Relaxed structures: Pm-3m ZrIr3(100) on P63/mmc Ti(10-11)

3 cells of ZrIr3(100) on 3 of Ti(10-11), with [011] along [2-1-1-3]; the film is strained by +2.6% and −2.9% in the plane and +0.4% along its normal. The learned potential PET-MAD placed the film on the substrate, for up to three pairs of terminations. DFT then relaxed up to 6 Å on each side of the interface, with the rest of the substrate held and the rest of the film rigid, and the same atoms of each slab alone.

The interface (27 Ir, 36 Ti and 9 Zr atoms), relaxed in r2SCAN+rVV10:
72
Lattice="1.465 5.2863 0 -8.79 0 0 0 0 35.84" pbc="T T F"
Ti -5.869 5.172 6.506
Ti -2.938 5.172 6.506
Ti -0.008 5.172 6.506
Ti -7.336 2.736 6.892
Ti -4.406 2.736 6.892
Ti -1.476 2.736 6.892
Ti -5.859 1.008 8.533
Ti -2.929 1.008 8.533
Ti 0.001 1.008 8.533
Ti -5.864 3.883 8.965
Ti -2.934 3.883 8.965
Ti -0.004 3.883 8.965
Ti -7.326 2.244 10.799
Ti -4.396 2.244 10.799
Ti -1.466 2.244 10.799
Ti -7.325 5.09 11.168
Ti -4.395 5.09 11.168
Ti -1.465 5.09 11.168
Ti -5.86 3.461 13.023
Ti -2.93 3.461 13.023
Ti 0 3.461 13.023
Ti -7.288 1.01 13.399
Ti -4.343 1.013 13.361
Ti -1.397 0.995 13.365
Ti -1.436 4.699 15.243
Ti -7.456 4.572 15.296
Ti -4.304 4.759 15.282
Ti -2.741 2.179 15.531
Ti -5.698 2.322 15.47
Ti 0.143 2.002 15.609
Ti -4.319 0.997 17.544
Ti -5.926 5.251 17.555
Ti -1.417 0.764 17.702
Ti -0.734 3.457 17.83
Ti -3.597 3.681 17.799
Ti -6.724 2.586 17.958
Ir -5.87 0.569 19.52
Ir 0.263 1.522 19.479
Ir -2.451 2.317 19.538
Ir 1.008 4.215 19.491
Ir -1.749 5.022 19.463
Ir -5.115 3.217 19.635
Ir -0.733 3.241 21.523
Zr -1.457 0.597 21.579
Ir -4.154 1.468 21.562
Zr -6.86 2.363 21.593
Zr -3.392 4.117 21.612
Ir -6.096 5.014 21.56
Ir -5.854 0.595 23.547
Ir 0.244 1.481 23.543
Ir -2.435 2.353 23.537
Ir -5.127 3.238 23.543
Ir 0.978 4.123 23.539
Ir -1.698 4.995 23.544
Zr -1.462 0.597 25.493
Ir -4.145 1.475 25.532
Zr -6.834 2.359 25.493
Ir -0.727 3.237 25.532
Zr -3.416 4.121 25.493
Ir -6.099 4.999 25.532
Ir -5.851 0.594 27.519
Ir 0.25 1.475 27.504
Ir -2.432 2.356 27.519
Ir -5.121 3.237 27.504
Ir 0.986 4.118 27.519
Ir -1.703 4.999 27.504
Ir -4.143 1.475 29.411
Ir -0.724 3.237 29.411
Ir -6.096 4.999 29.411
Zr -1.459 0.596 29.465
Zr -6.831 2.358 29.465
Zr -3.413 4.12 29.465

The strained slab of Pm-3m ZrIr3(100) alone (27 Ir and 9 Zr atoms), relaxed in r2SCAN+rVV10:
36
Lattice="1.465 5.2863 0 -8.79 0 0 0 0 23.04" pbc="T T F"
Ir -5.823 0.539 6.622
Ir 0.283 1.419 6.617
Ir -2.405 2.301 6.622
Ir -5.088 3.181 6.617
Ir 1.014 4.063 6.622
Ir -1.67 4.943 6.617
Zr -1.427 0.539 8.503
Ir -4.113 1.42 8.51
Zr -6.799 2.301 8.503
Ir -0.694 3.182 8.51
Zr -3.381 4.063 8.503
Ir -6.066 4.944 8.51
Ir -5.823 0.539 10.49
Ir 0.282 1.42 10.495
Ir -2.405 2.301 10.49
Ir -5.09 3.182 10.495
Ir 1.014 4.063 10.49
Ir -1.671 4.944 10.495
Zr -1.43 0.541 12.436
Zr -6.801 2.303 12.436
Zr -3.383 4.065 12.436
Ir -4.112 1.419 12.475
Ir -0.694 3.181 12.475
Ir -6.066 4.943 12.475
Ir 0.283 1.419 14.447
Ir -5.089 3.181 14.447
Ir -1.67 4.943 14.447
Ir -5.818 0.538 14.462
Ir -2.4 2.3 14.462
Ir 1.019 4.062 14.462
Zr -1.426 0.54 16.408
Ir -4.11 1.419 16.354
Zr -6.798 2.302 16.408
Ir -0.691 3.181 16.354
Zr -3.38 4.064 16.408
Ir -6.063 4.943 16.354
